Relaxed point defects in SrVSi2O6 (C2/c)

Each is one defect in a periodic cell, named by the atoms that it adds and removes. Nearby atoms may have rearranged, and its site needn't be the most stable one. Unless it was free, the lattice is the bulk crystal's, which may come from another functional.

One interstitial He atom (HeO12Si4Sr2V2), relaxed in r2SCAN with the lattice free:
21
Lattice="-1.3491 -0.0346 5.0853 7.6373 -4.602 -10.0819 15.3493 0.2175 -20.2074" pbc="T T T"
Si 18.313 -3.678 -23.707
O 19.89 -3.597 -23.377
O 16.073 -2.436 -18.944
V 14.903 -0.662 -18.82
Sr 14.41 -2.65 -16.365
O 13.006 -0.649 -15.78
O 12.494 -4.285 -15.156
Si 11.512 -3.649 -13.966
O 11.923 -2.166 -13.542
O 9.855 0.133 -12.421
O 9.463 -2.227 -11.439
Si 10.097 -0.817 -11.062
O 9.156 -0.059 -9.917
O 8.612 -3.927 -9.266
Sr 7.44 -1.811 -8.75
V 6.591 -3.772 -6.211
O 5.199 -2.116 -6.033
He 3.842 -1.54 -4.185
O 4.178 0 -2.518
O 1.685 -0.7 -1.696
Si 3.257 -0.718 -1.326
